Relaxed structures: Fm-3m ThO2(110) on Cmc21 Ge2ON2(110)

4 cells of ThO2(110) on 3 of Ge2ON2(110), with [001] along [1-10]; the film is strained by −2.2% and −3.0% in the plane and +2.8% along its normal. The learned potential PET-MAD placed the film on the substrate, for up to three pairs of terminations. DFT then relaxed up to 6 Å on each side of the interface, with the rest of the substrate held and the rest of the film rigid, and the same atoms of each slab alone.

The interface (48 Ge, 48 N, 104 O and 40 Th atoms), relaxed in r2SCAN+rVV10:
240
Lattice="0 5.4668 0 -15.3273 0 0 0 0 51.2" pbc="T T F"
N -14.592 2.428 6.599
N -9.483 2.428 6.599
N -4.374 2.428 6.599
Ge -12.966 2.766 7.025
Ge -7.857 2.766 7.025
Ge -2.748 2.766 7.025
O -12.248 4.341 7.036
O -7.139 4.341 7.036
O -2.03 4.341 7.036
N -11.974 1.556 7.873
N -6.865 1.556 7.873
N -1.756 1.556 7.873
Ge -15.279 1.735 8.104
Ge -10.17 1.735 8.104
Ge -5.061 1.735 8.104
Ge -12.754 5.447 8.35
Ge -7.645 5.447 8.35
Ge -2.536 5.447 8.35
N -14.547 0.107 8.607
N -9.438 0.107 8.607
N -4.329 0.107 8.607
O -14.951 2.779 9.52
O -9.842 2.779 9.52
O -4.733 2.779 9.52
Ge -15.309 4.463 9.857
Ge -10.199 4.463 9.857
Ge -5.09 4.463 9.857
N -11.994 4.806 9.876
N -6.885 4.806 9.876
N -1.776 4.806 9.876
N -14.55 4.809 11.486
N -9.441 4.809 11.486
N -4.332 4.809 11.486
Ge -12.757 5.132 11.512
Ge -7.648 5.132 11.512
Ge -2.538 5.132 11.512
O -12.311 1.32 11.918
O -7.202 1.32 11.918
O -2.093 1.32 11.918
N -11.995 4.025 12.757
N -6.886 4.025 12.757
N -1.777 4.025 12.757
Ge -15.311 4.192 13.033
Ge -10.202 4.192 13.033
Ge -5.093 4.192 13.033
Ge -12.757 2.423 13.216
Ge -7.648 2.423 13.216
Ge -2.538 2.423 13.216
N -14.55 2.591 13.493
N -9.441 2.591 13.493
N -4.332 2.591 13.493
O -14.866 5.295 14.332
O -9.757 5.295 14.332
O -4.647 5.295 14.332
Ge -15.311 1.484 14.737
Ge -10.202 1.484 14.737
Ge -5.093 1.484 14.737
N -11.995 1.806 14.763
N -6.886 1.806 14.763
N -1.777 1.806 14.763
N -14.55 1.789 16.375
N -9.441 1.789 16.375
N -4.332 1.789 16.375
Ge -12.757 2.111 16.401
Ge -7.648 2.111 16.401
Ge -2.538 2.111 16.401
O -12.311 3.766 16.807
O -7.202 3.766 16.807
O -2.093 3.766 16.807
N -11.995 1.004 17.645
N -6.886 1.004 17.645
N -1.777 1.004 17.645
Ge -15.311 1.171 17.922
Ge -10.202 1.171 17.922
Ge -5.093 1.171 17.922
Ge -12.757 4.87 18.105
Ge -7.648 4.87 18.105
Ge -2.538 4.87 18.105
N -14.55 5.037 18.382
N -9.441 5.037 18.382
N -4.332 5.037 18.382
O -14.866 2.275 19.221
O -9.757 2.275 19.221
O -4.647 2.275 19.221
Ge -15.311 3.93 19.626
Ge -10.202 3.93 19.626
Ge -5.093 3.93 19.626
N -1.781 4.218 19.636
N -11.988 4.251 19.641
N -6.883 4.297 19.67
N -14.526 4.243 21.241
N -9.453 4.162 21.289
N -4.33 4.27 21.267
Ge -7.662 4.545 21.323
Ge -12.732 4.557 21.275
Ge -2.533 4.607 21.256
O -2.037 0.808 21.514
O -12.353 0.762 21.652
O -7.393 0.742 21.804
N -11.995 3.437 22.52
N -6.892 3.421 22.52
N -1.766 3.546 22.547
Ge -10.201 3.526 22.826
Ge -5.095 3.54 22.771
Ge -15.295 3.656 22.771
Ge -2.458 1.854 22.874
Ge -12.781 1.832 22.988
N -4.242 1.958 23.112
Ge -7.581 1.822 23.197
N -14.55 2.103 23.348
N -9.396 2.072 23.653
O -14.743 4.765 24.06
O -4.75 4.597 24.193
O -9.879 4.678 24.169
Ge -0.075 0.892 24.449
N -1.802 1.292 24.445
Ge -4.922 0.895 24.463
Ge -10.486 0.831 24.601
N -12.19 1.37 24.608
N -6.563 1.578 24.637
O -4.154 1.366 26.034
O -15.071 1.296 26.162
O -10.111 0.961 26.301
Th -1.961 2.873 26.402
Th -13.394 2.997 26.361
Th -9.365 3.256 26.44
O -7.536 4.589 26.45
Th -5.797 3.119 26.541
O -11.499 4.022 26.634
O -0.05 4.016 26.611
O -3.711 4.103 26.72
O -7.653 2.083 27.098
O -13.265 1.63 28.204
O -1.868 1.587 28.237
Th -15.26 0.14 28.42
Th -11.38 0.208 28.458
Th -3.787 0.183 28.486
Th -7.623 0.345 28.491
O -5.521 1.687 28.501
O -13.392 4.316 28.458
O -9.472 4.349 28.484
O -1.826 4.308 28.564
O -5.72 4.396 28.553
O -9.651 1.635 28.699
O -15.252 1.571 30.395
O -11.526 1.572 30.529
O -7.567 1.615 30.529
O -3.698 1.577 30.507
Th -13.337 2.969 30.485
Th -9.512 2.976 30.522
Th -5.681 2.985 30.513
Th -1.843 2.977 30.506
O -15.245 4.355 30.51
O -11.439 4.364 30.462
O -7.606 4.369 30.543
O -3.755 4.356 30.508
Th -15.258 0.243 32.527
Th -11.426 0.243 32.527
Th -7.594 0.243 32.527
Th -3.763 0.243 32.527
O -13.343 1.633 32.527
O -9.511 1.633 32.527
O -5.679 1.633 32.527
O -1.847 1.633 32.527
O -13.342 4.32 32.527
O -9.51 4.32 32.527
O -5.678 4.32 32.527
O -1.847 4.32 32.527
O -15.258 1.587 34.559
O -11.426 1.587 34.559
O -7.594 1.587 34.559
O -3.763 1.587 34.559
Th -13.342 2.976 34.559
Th -9.51 2.976 34.559
Th -5.678 2.976 34.559
Th -1.847 2.976 34.559
O -15.258 4.366 34.559
O -11.427 4.366 34.559
O -7.595 4.366 34.559
O -3.763 4.366 34.559
Th -15.258 0.243 36.591
Th -11.426 0.243 36.591
Th -7.594 0.243 36.591
Th -3.763 0.243 36.591
O -13.343 1.633 36.591
O -9.511 1.633 36.591
O -5.679 1.633 36.591
O -1.847 1.633 36.591
O -13.342 4.32 36.591
O -9.51 4.32 36.591
O -5.678 4.32 36.591
O -1.847 4.32 36.591
O -15.258 1.587 38.623
O -11.426 1.587 38.623
O -7.594 1.587 38.623
O -3.763 1.587 38.623
Th -13.342 2.976 38.623
Th -9.51 2.976 38.623
Th -5.678 2.976 38.623
Th -1.847 2.976 38.623
O -15.258 4.366 38.623
O -11.427 4.366 38.623
O -7.595 4.366 38.623
O -3.763 4.366 38.623
Th -15.256 0.241 40.638
Th -11.424 0.241 40.638
Th -7.593 0.241 40.638
Th -3.761 0.241 40.638
O -13.343 4.317 40.65
O -9.511 4.317 40.65
O -5.679 4.317 40.65
O -1.847 4.317 40.65
O -13.343 1.628 40.651
O -9.511 1.628 40.651
O -5.679 1.628 40.651
O -1.848 1.628 40.651
O -15.258 1.565 42.673
O -11.426 1.565 42.673
O -7.594 1.565 42.673
O -3.762 1.565 42.673
O -15.256 4.378 42.673
O -11.424 4.378 42.673
O -7.592 4.378 42.673
O -3.761 4.378 42.673
Th -13.34 2.971 42.781
Th -9.508 2.971 42.781
Th -5.677 2.971 42.781
Th -1.845 2.971 42.781
Th -15.252 0.236 44.532
Th -11.42 0.236 44.532
Th -7.589 0.236 44.532
Th -3.757 0.236 44.532
O -13.342 1.55 44.625
O -9.51 1.55 44.625
O -5.678 1.55 44.625
O -1.847 1.55 44.625
O -13.341 4.383 44.629
O -9.509 4.383 44.629
O -5.678 4.383 44.629
O -1.846 4.383 44.629

The strained slab of Fm-3m ThO2(110) alone (80 O and 40 Th atoms), relaxed in r2SCAN+rVV10:
120
Lattice="0 5.4668 0 -15.3273 0 0 0 0 32" pbc="T T F"
O -15.255 1.692 6.929
O -11.423 1.692 6.929
O -7.591 1.69 6.928
O -3.76 1.691 6.928
O -15.255 4.326 6.929
O -11.423 4.326 6.929
O -7.591 4.327 6.928
O -3.76 4.327 6.928
Th -13.339 3.009 7.025
Th -9.507 3.009 7.025
Th -5.676 3.009 7.025
Th -1.844 3.009 7.025
Th -15.255 0.275 8.83
Th -11.423 0.275 8.83
Th -7.591 0.275 8.83
Th -3.76 0.275 8.83
O -13.339 1.673 8.901
O -9.508 1.673 8.901
O -5.676 1.673 8.901
O -1.844 1.673 8.901
O -13.339 4.345 8.901
O -9.508 4.345 8.901
O -5.676 4.345 8.901
O -1.844 4.345 8.901
O -15.255 1.624 10.925
O -11.424 1.624 10.925
O -7.592 1.624 10.925
O -3.76 1.624 10.925
O -15.255 4.394 10.925
O -11.424 4.394 10.925
O -7.592 4.394 10.925
O -3.76 4.394 10.925
Th -13.339 3.009 10.953
Th -9.508 3.009 10.953
Th -5.676 3.009 10.953
Th -1.844 3.009 10.953
Th -15.255 0.276 12.952
Th -11.423 0.276 12.952
Th -7.591 0.276 12.952
Th -3.76 0.276 12.952
O -13.339 1.665 12.952
O -9.508 1.665 12.952
O -5.676 1.665 12.952
O -1.844 1.665 12.952
O -13.339 4.353 12.952
O -9.507 4.353 12.952
O -5.675 4.353 12.952
O -1.844 4.353 12.952
O -15.255 1.62 14.984
O -11.423 1.62 14.984
O -7.591 1.62 14.984
O -3.76 1.62 14.984
Th -13.339 3.009 14.984
Th -9.507 3.009 14.984
Th -5.675 3.009 14.984
Th -1.844 3.009 14.984
O -15.255 4.399 14.984
O -11.424 4.399 14.984
O -7.592 4.399 14.984
O -3.76 4.399 14.984
Th -15.255 0.276 17.016
Th -11.423 0.276 17.016
Th -7.591 0.276 17.016
Th -3.76 0.276 17.016
O -13.339 1.665 17.016
O -9.508 1.665 17.016
O -5.676 1.665 17.016
O -1.844 1.665 17.016
O -13.339 4.353 17.016
O -9.507 4.353 17.016
O -5.675 4.353 17.016
O -1.844 4.353 17.016
O -15.255 1.62 19.048
O -11.423 1.62 19.048
O -7.591 1.62 19.048
O -3.76 1.62 19.048
Th -13.339 3.009 19.048
Th -9.507 3.009 19.048
Th -5.675 3.009 19.048
Th -1.844 3.009 19.048
O -15.255 4.399 19.048
O -11.424 4.399 19.048
O -7.592 4.399 19.048
O -3.76 4.399 19.048
Th -15.253 0.274 21.063
Th -11.421 0.274 21.063
Th -7.59 0.274 21.063
Th -3.758 0.274 21.063
O -13.34 1.661 21.076
O -9.508 1.661 21.076
O -5.676 1.661 21.076
O -1.844 1.661 21.076
O -13.34 4.35 21.074
O -9.508 4.35 21.074
O -5.676 4.35 21.074
O -1.844 4.35 21.074
O -15.254 1.598 23.097
O -11.423 1.598 23.097
O -7.591 1.598 23.097
O -3.759 1.598 23.097
O -15.253 4.411 23.098
O -11.421 4.411 23.098
O -7.589 4.411 23.098
O -3.757 4.411 23.098
Th -13.337 3.004 23.206
Th -9.505 3.004 23.206
Th -5.674 3.004 23.206
Th -1.842 3.004 23.206
Th -15.249 0.269 24.957
Th -11.417 0.269 24.957
Th -7.585 0.269 24.957
Th -3.754 0.269 24.957
O -13.339 1.583 25.049
O -9.507 1.583 25.049
O -5.675 1.583 25.049
O -1.843 1.583 25.049
O -13.338 4.416 25.053
O -9.506 4.416 25.053
O -5.675 4.416 25.053
O -1.843 4.416 25.053
